Relaxed surfaces of GaCo3 (P4/mmm)

Miller indices refer to the conventional cell with roughly a = 4.0 Å, c = 2.9 Å. A slab's termination, or an adsorbate's site, needn't be the most stable one. Unless it was free, the lattice is the bulk crystal's, which may come from another functional.

A (111) slab (18 Co and 6 Ga atoms, net moment 30 μB), relaxed in r2SCAN:
24
Lattice="4.9234 0 0 1.6707 4.6313 0 0 0 24.0916" pbc="T T F"
Ga 6.556 4.604 6.819
Co 2.417 0.011 7.061
Co 0.831 2.27 7.061
Co 3.294 2.313 7.143
Co 1.622 1.139 9.003
Co 4.104 1.13 9.03
Co 2.455 3.477 9.03
Ga 4.931 3.463 9.026
Ga 3.253 2.285 11.037
Co 5.717 2.285 11.04
Co 4.089 4.602 11.04
Co 6.553 4.603 11.037
Ga 1.582 1.111 13.054
Co 4.041 1.111 13.052
Co 2.417 3.425 13.052
Co 4.876 3.424 13.054
Co 3.213 2.256 15.088
Co 5.655 2.266 15.061
Co 4.05 4.55 15.061
Ga 6.498 4.564 15.066
Co 1.541 1.082 16.949
Co 4.004 1.126 17.03
Co 2.418 3.384 17.03
Ga 4.873 3.423 17.272

A (100) slab (9 Co and 3 Ga atoms, net moment 15 μB), relaxed in r2SCAN with the first 4 atoms held:
12
Lattice="2.868 0 0 0 4.0019 0 0 0 24.0246" pbc="T T F"
Co 1.434 0 11.012
Co 0 2.001 11.012
Ga 0 0 13.013
Co 1.434 2.001 13.013
Co 1.434 0 6.956
Co 0 2.001 7.131
Ga 0 0 8.981
Co 1.434 2.001 9.026
Co 1.434 0 15.009
Co 0 2.001 15.007
Co 1.434 2.001 16.929
Ga 0 0 17.083

A (101) slab (30 Co and 10 Ga atoms, net moment 50.6 μB), relaxed in r2SCAN with the first 12 atoms held:
40
Lattice="4.9234 0 0 0 8.0037 0 0 0 25.6758" pbc="T T F"
Co 0.044 2.001 11.672
Co 2.506 2.001 11.672
Co 0.044 6.003 11.672
Co 2.506 6.003 11.672
Co 0.88 0 12.838
Ga 3.341 0 12.838
Co 0.88 4.002 12.838
Ga 3.341 4.002 12.838
Co 1.715 2.001 14.003
Co 4.177 2.001 14.003
Co 1.715 6.003 14.003
Co 4.177 6.003 14.003
Co 1.518 6.003 7.221
Co 3.968 6.003 7.293
Ga 0.034 0.166 8.005
Ga 0.034 3.836 8.005
Co 2.516 4.059 8.243
Co 2.516 7.947 8.243
Co 0.947 2.001 9.298
Co 3.373 2.001 9.262
Co 0.722 6.003 9.371
Co 3.225 6.003 9.464
Ga 1.662 0.009 10.513
Co 4.146 0.018 10.493
Ga 1.662 3.993 10.513
Co 4.146 3.984 10.493
Ga 0.098 4.011 15.163
Co 2.537 4.02 15.183
Ga 0.098 7.995 15.163
Co 2.537 7.986 15.183
Co 3.458 2.001 16.211
Co 1.037 2.001 16.305
Co 0.812 6.003 16.377
Co 3.31 6.003 16.414
Co 4.167 0.057 17.433
Co 4.167 3.945 17.433
Ga 1.725 4.168 17.671
Ga 1.725 7.838 17.671
Co 2.715 2.001 18.383
Co 0.241 2.001 18.455

A (001) slab (24 Co and 8 Ga atoms, net moment 40.8 μB), relaxed in r2SCAN:
32
Lattice="4.0019 0 0 0 8.0037 0 0 0 25.492" pbc="T T F"
Ga 0 1.183 7.368
Co 2.001 7.839 7.483
Co 0 6.607 7.618
Ga 0 3.945 8.339
Co 2.001 1.973 8.54
Co 2.001 5.739 8.576
Co 2.001 7.85 9.772
Co 0 1.925 9.873
Co 2.001 3.869 9.945
Co 0 5.863 9.933
Co 2.001 1.837 11.312
Co 2.001 5.886 11.334
Ga 0 7.9 11.253
Ga 0 3.873 11.351
Co 0 1.88 12.747
Co 0 5.882 12.745
Co 2.001 7.863 12.727
Co 2.001 3.861 12.765
Ga 0 7.874 14.141
Co 2.001 1.884 14.158
Ga 0 3.898 14.239
Co 2.001 5.839 14.18
Co 2.001 7.871 15.547
Co 0 1.861 15.559
Co 0 5.927 15.619
Co 2.001 3.849 15.72
Co 2.001 1.737 16.916
Co 2.001 5.975 16.952
Ga 0 7.947 17.153
Co 0 2.605 17.874
Co 2.001 3.837 18.009
Ga 0 5.184 18.124

A (001) slab (36 Co and 12 Ga atoms, net moment 62.9 μB), relaxed in r2SCAN with the first 18 atoms held:
48
Lattice="4.0019 0 0 0 12.0056 0 0 0 25.492" pbc="T T F"
Ga 0 0 11.312
Co 2.001 2.001 11.312
Ga 0 4.002 11.312
Co 2.001 6.003 11.312
Ga 0 8.004 11.312
Co 2.001 10.005 11.312
Co 2.001 0 12.746
Co 0 2.001 12.746
Co 2.001 4.002 12.746
Co 0 6.003 12.746
Co 2.001 8.004 12.746
Co 0 10.005 12.746
Ga 0 0 14.18
Co 2.001 2.001 14.18
Ga 0 4.002 14.18
Co 2.001 6.003 14.18
Ga 0 8.004 14.18
Co 2.001 10.005 14.18
Ga 0 1.786 6.993
Ga 0 9.964 7.012
Co 2.001 0.084 7.146
Co 2.001 8.169 7.307
Ga 0 4.031 8.347
Co 0 7.936 8.445
Co 2.001 2.061 8.484
Co 2.001 6.011 8.518
Co 2.001 10.081 8.544
Co 0 11.918 8.514
Co 0 6.01 9.824
Co 2.001 0.035 9.875
Co 0 1.984 9.87
Co 2.001 4.006 9.866
Co 2.001 8.005 9.866
Co 0 9.983 9.887
Co 0 2.011 15.623
Co 2.001 4.002 15.644
Co 0 5.988 15.615
Co 2.001 8.013 15.631
Co 2.001 12.003 15.632
Co 0 9.997 15.677
Co 2.001 10.016 16.937
Co 2.001 1.979 16.967
Co 0 3.891 17.033
Co 2.001 6.081 16.965
Ga 0 0.034 17.092
Ga 0 8.022 17.16
Co 2.001 4.128 18.194
Ga 0 5.802 18.51
